Relaxed structures from a DFT study of SiOC(CH3)(CHC(CH3)(O)) adsorbed on Ru(0001)

They can include metastable forms and reference structures, such as a clean host or a free molecule. Learned potentials proposed many of the starting structures, and made any amorphous part.

A slab (C5H7O2Ru64Si), relaxed in rev-vdW-DF2 with the first 32 atoms held:
79
Lattice="10.8425 0 0 -5.4212 9.3898 0 0 0 25" pbc="T T F"
Ru 0 1.565 6
Ru 2.711 1.565 6
Ru 5.421 1.565 6
Ru 8.132 1.565 6
Ru -1.355 3.912 6
Ru 1.355 3.912 6
Ru 4.066 3.912 6
Ru 6.777 3.912 6
Ru -2.711 6.26 6
Ru 0 6.26 6
Ru 2.711 6.26 6
Ru 5.421 6.26 6
Ru -4.066 8.607 6
Ru -1.355 8.607 6
Ru 1.355 8.607 6
Ru 4.066 8.607 6
Ru 1.355 0.783 8.138
Ru 4.066 0.783 8.138
Ru 6.777 0.783 8.138
Ru 9.487 0.783 8.138
Ru 0 3.13 8.138
Ru 2.711 3.13 8.138
Ru 5.421 3.13 8.138
Ru 8.132 3.13 8.138
Ru -1.355 5.477 8.138
Ru 1.355 5.477 8.138
Ru 4.066 5.477 8.138
Ru 6.777 5.477 8.138
Ru -2.711 7.825 8.138
Ru 0 7.825 8.138
Ru 2.711 7.825 8.138
Ru 5.421 7.825 8.138
Ru 5.42 1.56 10.247
Ru 2.708 6.248 10.248
Ru 0.014 1.562 10.282
Ru 2.705 1.564 10.28
Ru 8.149 1.563 10.266
Ru -1.348 3.909 10.265
Ru 1.361 3.9 10.281
Ru 4.072 3.906 10.262
Ru 6.783 3.907 10.272
Ru -2.703 6.257 10.269
Ru 0.009 6.259 10.262
Ru 5.426 6.26 10.271
Ru -4.059 8.606 10.268
Ru -1.343 8.605 10.265
Ru 1.361 8.604 10.273
Ru 4.077 8.613 10.271
Ru 1.382 0.769 12.332
Ru 4.051 0.79 12.335
Ru 2.723 3.134 12.334
Ru 5.423 3.12 12.33
Ru 0.012 3.151 12.331
Ru 8.119 3.157 12.327
Ru -1.351 5.475 12.335
Ru 1.357 5.454 12.333
Ru 4.061 5.48 12.326
Ru 6.781 5.478 12.33
Ru -2.704 7.828 12.336
Ru 5.436 7.803 12.333
Ru 9.512 0.788 12.398
Ru 6.766 0.88 12.355
Ru -0.062 7.784 12.398
Ru 2.783 7.759 12.351
Si 1.414 8.647 14.046
O 9.167 0.61 14.508
H -1 3.242 15.033
H 0.34 2.116 15.281
C 9.236 1.282 15.577
C -0.641 2.417 15.683
O 1.501 8.669 15.736
C 7.336 0.072 16.727
C 8.366 0.981 16.677
H -0.536 2.797 16.707
H 8.536 1.548 17.592
H 5.48 0.092 17.775
C 1.118 9.251 17.974
H 1.162 8.19 18.263
H 6.899 0.481 18.802

A slab (C5H7O2Ru64Si), relaxed in rev-vdW-DF2 with the first 32 atoms held:
79
Lattice="10.8425 0 0 -5.4212 9.3898 0 0 0 25" pbc="T T F"
Ru 0 1.565 6
Ru 2.711 1.565 6
Ru 5.421 1.565 6
Ru 8.132 1.565 6
Ru -1.355 3.912 6
Ru 1.355 3.912 6
Ru 4.066 3.912 6
Ru 6.777 3.912 6
Ru -2.711 6.26 6
Ru 0 6.26 6
Ru 2.711 6.26 6
Ru 5.421 6.26 6
Ru -4.066 8.607 6
Ru -1.355 8.607 6
Ru 1.355 8.607 6
Ru 4.066 8.607 6
Ru 1.355 0.783 8.138
Ru 4.066 0.783 8.138
Ru 6.777 0.783 8.138
Ru 9.487 0.783 8.138
Ru 0 3.13 8.138
Ru 2.711 3.13 8.138
Ru 5.421 3.13 8.138
Ru 8.132 3.13 8.138
Ru -1.355 5.477 8.138
Ru 1.355 5.477 8.138
Ru 4.066 5.477 8.138
Ru 6.777 5.477 8.138
Ru -2.711 7.825 8.138
Ru 0 7.825 8.138
Ru 2.711 7.825 8.138
Ru 5.421 7.825 8.138
Ru 6.758 3.908 10.24
Ru 4.058 8.586 10.238
Ru 0.015 1.594 10.279
Ru 2.719 1.565 10.269
Ru 5.437 1.564 10.277
Ru 8.138 1.555 10.279
Ru -1.329 3.905 10.254
Ru 1.355 3.91 10.258
Ru 4.068 3.912 10.283
Ru 2.721 6.247 10.289
Ru -2.701 6.262 10.265
Ru 0.019 6.265 10.251
Ru 5.429 6.253 10.266
Ru -4.058 8.603 10.277
Ru -1.346 8.603 10.267
Ru 1.364 8.613 10.273
Ru 9.6 0.689 12.32
Ru 1.381 0.774 12.338
Ru 4.065 0.775 12.336
Ru 2.704 3.123 12.331
Ru 5.357 3.112 12.334
Ru 8.079 3.239 12.346
Ru 1.388 5.488 12.325
Ru 4.072 5.482 12.332
Ru 0.014 7.849 12.326
Ru 2.708 7.793 12.331
Ru 5.416 7.829 12.318
Ru -2.709 7.86 12.325
Ru 6.734 0.768 12.419
Ru 6.779 5.438 12.358
Ru -1.326 5.505 12.35
Ru -0.04 3.099 12.484
Si 8.315 1.527 14.041
O 7.736 4.504 14.105
C -1.951 5.204 14.406
C -0.694 4.492 14.501
C -0.486 3.058 14.665
H 0.137 5.115 14.852
H -2.961 7.059 14.872
O 9.222 2.34 15.188
H 1.621 3.222 15.165
H 0.953 1.571 15.282
C -2.173 6.405 15.288
H -1.251 6.992 15.403
C 0.736 2.636 15.452
H -2.51 6.068 16.286
H 0.539 2.779 16.531

A slab (C5H7O2Ru64Si), relaxed in rev-vdW-DF2 with the first 32 atoms held:
79
Lattice="10.8425 0 0 -5.4212 9.3898 0 0 0 25" pbc="T T F"
Ru 0 1.565 6
Ru 2.711 1.565 6
Ru 5.421 1.565 6
Ru 8.132 1.565 6
Ru -1.355 3.912 6
Ru 1.355 3.912 6
Ru 4.066 3.912 6
Ru 6.777 3.912 6
Ru -2.711 6.26 6
Ru 0 6.26 6
Ru 2.711 6.26 6
Ru 5.421 6.26 6
Ru -4.066 8.607 6
Ru -1.355 8.607 6
Ru 1.355 8.607 6
Ru 4.066 8.607 6
Ru 1.355 0.783 8.138
Ru 4.066 0.783 8.138
Ru 6.777 0.783 8.138
Ru 9.487 0.783 8.138
Ru 0 3.13 8.138
Ru 2.711 3.13 8.138
Ru 5.421 3.13 8.138
Ru 8.132 3.13 8.138
Ru -1.355 5.477 8.138
Ru 1.355 5.477 8.138
Ru 4.066 5.477 8.138
Ru 6.777 5.477 8.138
Ru -2.711 7.825 8.138
Ru 0 7.825 8.138
Ru 2.711 7.825 8.138
Ru 5.421 7.825 8.138
Ru -2.685 6.235 10.248
Ru 0.013 1.554 10.266
Ru 2.704 1.569 10.271
Ru 5.44 1.562 10.271
Ru 8.141 1.56 10.276
Ru -1.354 3.903 10.282
Ru 1.356 3.911 10.265
Ru 4.069 3.912 10.269
Ru 6.774 3.904 10.272
Ru -0.003 6.257 10.27
Ru 2.721 6.259 10.267
Ru 5.425 6.255 10.265
Ru -4.069 8.612 10.256
Ru -1.35 8.594 10.268
Ru 1.354 8.61 10.262
Ru 4.069 8.611 10.272
Ru 4.083 0.831 12.335
Ru 6.824 0.796 12.338
Ru 9.484 0.751 12.327
Ru -0.015 3.119 12.346
Ru 5.444 3.142 12.324
Ru 8.096 3.131 12.321
Ru -1.38 5.461 12.328
Ru 1.369 5.524 12.336
Ru 4.097 5.504 12.318
Ru 6.777 5.468 12.323
Ru -2.828 7.748 12.343
Ru 2.717 7.841 12.328
Ru 5.412 7.817 12.328
Ru 1.415 0.777 12.408
Ru 2.709 3.151 12.377
Ru 0.081 7.817 12.388
Si -1.436 8.365 14.099
C 2.222 1.156 14.43
O 0.129 3.221 14.395
O 3.609 0.626 14.514
C 2.453 2.633 14.516
H 1.169 5.76 14.463
C 1.385 3.57 14.578
H 3.38 2.932 15.021
C 1.608 4.956 15.119
H 2.664 5.185 15.301
H -4.147 8.855 15.415
C 1.373 0.554 15.534
H 0.37 1.001 15.509
H 1.025 5.059 16.052
H 1.833 0.77 16.517

A slab (C5H7O2Ru64Si), relaxed in rev-vdW-DF2 with the first 32 atoms held:
79
Lattice="10.8425 0 0 -5.4212 9.3898 0 0 0 25" pbc="T T F"
Ru 0 1.565 6
Ru 2.711 1.565 6
Ru 5.421 1.565 6
Ru 8.132 1.565 6
Ru -1.355 3.912 6
Ru 1.355 3.912 6
Ru 4.066 3.912 6
Ru 6.777 3.912 6
Ru -2.711 6.26 6
Ru 0 6.26 6
Ru 2.711 6.26 6
Ru 5.421 6.26 6
Ru -4.066 8.607 6
Ru -1.355 8.607 6
Ru 1.355 8.607 6
Ru 4.066 8.607 6
Ru 1.355 0.783 8.138
Ru 4.066 0.783 8.138
Ru 6.777 0.783 8.138
Ru 9.487 0.783 8.138
Ru 0 3.13 8.138
Ru 2.711 3.13 8.138
Ru 5.421 3.13 8.138
Ru 8.132 3.13 8.138
Ru -1.355 5.477 8.138
Ru 1.355 5.477 8.138
Ru 4.066 5.477 8.138
Ru 6.777 5.477 8.138
Ru -2.711 7.825 8.138
Ru 0 7.825 8.138
Ru 2.711 7.825 8.138
Ru 5.421 7.825 8.138
Ru 4.068 3.906 10.245
Ru -4.048 8.609 10.249
Ru 1.34 8.607 10.225
Ru 0.013 1.56 10.272
Ru 2.711 1.567 10.275
Ru 5.428 1.559 10.263
Ru 8.138 1.562 10.271
Ru -1.355 3.901 10.272
Ru 1.353 3.92 10.254
Ru 6.787 3.915 10.278
Ru 2.722 6.247 10.259
Ru -2.707 6.259 10.279
Ru 0.009 6.263 10.278
Ru 5.416 6.252 10.288
Ru -1.353 8.601 10.277
Ru 4.076 8.604 10.261
Ru 1.337 0.769 12.324
Ru 6.823 0.756 12.308
Ru 9.498 0.798 12.34
Ru -0.021 3.123 12.325
Ru 5.433 3.052 12.332
Ru 8.153 3.119 12.326
Ru -1.34 5.471 12.328
Ru 1.315 5.48 12.33
Ru 6.824 5.484 12.337
Ru -2.703 7.804 12.329
Ru -0.003 7.812 12.325
Ru 2.654 7.844 12.342
Ru 4.106 0.81 12.355
Ru 2.682 3.153 12.389
Ru 5.475 7.85 12.387
Ru 4.141 5.416 12.467
O 4.489 2.044 14.115
Si 3.992 7.247 14.111
C 3.295 2.644 14.443
C 3.206 4.074 14.551
C 4.31 5.034 14.664
H 2.224 0.798 14.816
H 5.994 3.64 14.874
H 2.26 4.441 14.961
H 6.415 5.373 15.038
C 5.643 4.61 15.246
C 2.371 1.792 15.278
H 1.392 2.273 15.407
O 3.895 6.22 15.419
H 2.825 1.63 16.272
H 5.533 4.545 16.344

A slab (C5H7O2Ru64Si), relaxed in rev-vdW-DF2 with the first 32 atoms held:
79
Lattice="10.8425 0 0 -5.4212 9.3898 0 0 0 25" pbc="T T F"
Ru 0 1.565 6
Ru 2.711 1.565 6
Ru 5.421 1.565 6
Ru 8.132 1.565 6
Ru -1.355 3.912 6
Ru 1.355 3.912 6
Ru 4.066 3.912 6
Ru 6.777 3.912 6
Ru -2.711 6.26 6
Ru 0 6.26 6
Ru 2.711 6.26 6
Ru 5.421 6.26 6
Ru -4.066 8.607 6
Ru -1.355 8.607 6
Ru 1.355 8.607 6
Ru 4.066 8.607 6
Ru 1.355 0.783 8.138
Ru 4.066 0.783 8.138
Ru 6.777 0.783 8.138
Ru 9.487 0.783 8.138
Ru 0 3.13 8.138
Ru 2.711 3.13 8.138
Ru 5.421 3.13 8.138
Ru 8.132 3.13 8.138
Ru -1.355 5.477 8.138
Ru 1.355 5.477 8.138
Ru 4.066 5.477 8.138
Ru 6.777 5.477 8.138
Ru -2.711 7.825 8.138
Ru 0 7.825 8.138
Ru 2.711 7.825 8.138
Ru 5.421 7.825 8.138
Ru -0.015 1.561 10.233
Ru -2.731 6.239 10.242
Ru 2.735 1.567 10.261
Ru 5.42 1.557 10.261
Ru 8.126 1.563 10.28
Ru -1.345 3.905 10.264
Ru 1.371 3.908 10.274
Ru 4.072 3.908 10.268
Ru 6.788 3.9 10.28
Ru 0.009 6.254 10.27
Ru 2.712 6.26 10.274
Ru 5.429 6.262 10.278
Ru -4.061 8.606 10.274
Ru -1.337 8.617 10.264
Ru 1.366 8.61 10.273
Ru 4.078 8.606 10.273
Ru 6.785 0.757 12.329
Ru 9.457 0.793 12.338
Ru 1.312 0.889 12.304
Ru -0.014 3.121 12.322
Ru 5.433 3.127 12.344
Ru 8.18 3.137 12.326
Ru -1.361 5.483 12.318
Ru 1.332 5.493 12.323
Ru 4.057 5.521 12.33
Ru 6.802 5.464 12.325
Ru -2.607 7.751 12.325
Ru 0.025 7.805 12.333
Ru 2.715 7.844 12.335
Ru 4.012 0.744 12.428
Ru 2.73 3.132 12.443
Ru 5.393 7.822 12.416
Si -3.882 8.666 14.039
O 5.197 3.379 14.341
C 3.522 0.94 14.598
C 3.034 2.353 14.58
C 3.887 3.492 14.564
H 3.857 5.671 14.666
H 2.053 2.501 15.044
H 5.615 1.214 15.13
O 2.433 0.125 15.16
C 3.477 4.784 15.224
H 2.389 4.877 15.337
C 4.745 0.62 15.438
H -0.437 8.94 15.353
H 3.962 4.835 16.216
H 4.525 0.84 16.499
